Relaxed structures: Cmce LaOS(201) on Fm-3m AgBr(100)

1 cell of LaOS(201) on 3 of AgBr(100), with [010] along [001]; the film is strained by −2.9% and −3.2% in the plane and +3.3% along its normal. The learned potential PET-MAD placed the film on the substrate, for up to three pairs of terminations. DFT then relaxed up to 6 Å on each side of the interface, with the rest of the substrate held and the rest of the film rigid, and the same atoms of each slab alone.

The interface (24 Ag, 24 Br, 18 La, 18 O and 18 S atoms), relaxed in r2SCAN+rVV10:
102
Lattice="4.0586 4.0586 0 -8.1172 4.0586 0 0 0 56" pbc="T T F"
Br -0.004 0.018 6.573
Br -4.062 4.076 6.573
Br -0.004 4.076 6.573
Ag -2.031 2.046 6.872
Ag 2.028 2.046 6.872
Ag -2.031 6.104 6.872
Ag 0.006 0.01 9.431
Ag -4.052 4.068 9.431
Ag 0.006 4.068 9.431
Br -2.023 2.041 9.646
Br 2.035 2.041 9.646
Br -2.023 6.1 9.646
Br 0 0 12.464
Ag -2.029 2.029 12.464
Ag 2.029 2.029 12.464
Br -4.059 4.059 12.464
Br 0 4.059 12.464
Ag -2.029 6.088 12.464
Ag 0 0 15.334
Br -2.029 2.029 15.334
Br 2.029 2.029 15.334
Ag -4.059 4.059 15.334
Ag 0 4.059 15.334
Br -2.029 6.088 15.334
Br 0 0 18.203
Ag -2.029 2.029 18.203
Ag 2.029 2.029 18.203
Br -4.059 4.059 18.203
Br 0 4.059 18.203
Ag -2.029 6.088 18.203
Ag 0 0 21.073
Br -2.029 2.029 21.073
Br 2.029 2.029 21.073
Ag -4.059 4.059 21.073
Ag 0 4.059 21.073
Br -2.029 6.088 21.073
Br -4.195 4.07 23.819
Ag -2.17 6.083 23.772
Ag -2.127 2.032 23.984
Br 0.013 3.955 24.003
Br -0.092 0.06 24.148
Ag 1.999 2.035 24.123
Br -2.108 5.964 26.456
Ag -4.238 3.872 26.583
Br -2.235 2.033 26.832
Ag 0.043 3.711 26.841
Ag -0.136 0.248 27.163
Br -5.795 5.905 27.45
S -0.303 4.546 29.223
O -3.439 7.752 29.201
La -3.056 5.609 29.411
S -1.101 3.173 30.599
La -6.726 4.866 30.879
O -4.348 4.652 31.112
O -2.168 6.601 31.344
La -3.929 2.256 31.648
S 1.677 3.728 31.855
S 3.389 4.205 32.962
La -3.191 5.587 33.182
O -2.903 3.259 33.527
O -0.868 5.33 33.599
La -0.533 3.03 33.904
S -6.085 5.46 34.068
S -6.425 3.775 35.254
La -3.836 2.228 35.481
O -1.49 1.962 35.837
O 0.526 3.98 35.839
La 2.837 3.666 36.188
S -3.701 5.136 36.373
S -2.026 5.496 37.563
La -0.444 2.904 37.755
O -0.174 0.548 38.109
O 1.869 2.589 38.11
La -5.949 4.341 38.462
S -3.361 2.801 38.685
S 0.351 5.116 39.808
La 2.941 3.568 40.035
O -4.873 5.32 40.392
O -2.83 7.361 40.391
La -2.563 5.006 40.742
S -0.983 2.418 40.927
S 0.692 2.778 42.117
La -5.844 4.245 42.308
O -3.53 3.93 42.664
O -1.514 5.947 42.662
La -3.231 1.623 43.016
S 3.416 4.142 43.239
S -5.048 6.476 44.384
La -2.465 4.913 44.574
O -2.092 2.596 44.906
O -0.124 4.739 44.978
La 0.211 2.36 45.256
S -6.41 3.722 45.471
S -4.734 4.159 46.661
La -3.041 1.722 46.855
O 1.297 3.405 47.064
O -0.646 1.28 47.324
La -4.576 7.005 47.627
S -1.832 4.537 47.92
La 0.262 2.638 48.969
O 2.392 2.645 49.419
S -2.592 3.307 49.437

The strained slab of Cmce LaOS(201) alone (18 La, 18 O and 18 S atoms), relaxed in r2SCAN+rVV10:
54
Lattice="4.0586 4.0586 0 -8.1172 4.0586 0 0 0 33.6" pbc="T T F"
S -0.364 4.658 6.624
O -7.204 3.704 6.652
La -3.033 5.651 6.975
S -1.135 3.387 8.118
La -6.737 4.831 8.45
O -4.372 4.674 8.651
O -2.196 6.599 8.924
La -3.946 2.225 9.166
S 1.674 3.724 9.347
S 3.364 4.182 10.505
La -3.199 5.55 10.734
O -2.891 3.224 11.044
O -0.865 5.312 11.146
La -0.529 3.019 11.445
S -6.08 5.453 11.621
S -6.423 3.76 12.79
La -3.833 2.212 13.017
O -1.487 1.946 13.374
O 0.529 3.964 13.375
La 2.839 3.65 13.724
S -3.698 5.12 13.91
S -2.023 5.481 15.1
La -0.442 2.888 15.291
O -0.171 0.532 15.645
O 1.872 2.573 15.646
La -5.947 4.325 15.998
S -3.358 2.786 16.221
S 0.354 5.1 17.344
La 2.944 3.553 17.571
O -4.87 5.304 17.928
O -2.828 7.345 17.927
La -2.56 4.991 18.278
S -0.98 2.402 18.463
S 0.695 2.763 19.653
La -5.841 4.229 19.845
O -3.528 3.914 20.2
O -1.511 5.931 20.199
La 0.83 5.665 20.552
S 3.419 4.126 20.775
S -5.046 6.461 21.921
La -2.463 4.897 22.11
O -2.089 2.581 22.443
O -0.122 4.723 22.514
La 0.214 2.344 22.793
S -6.407 3.706 23.008
S -4.731 4.143 24.197
La -3.038 1.706 24.391
O 1.3 3.389 24.6
O -0.643 1.265 24.86
La -4.573 6.989 25.164
S -1.829 4.522 25.456
La 0.265 2.622 26.505
O 2.395 2.629 26.955
S -2.589 3.291 26.973
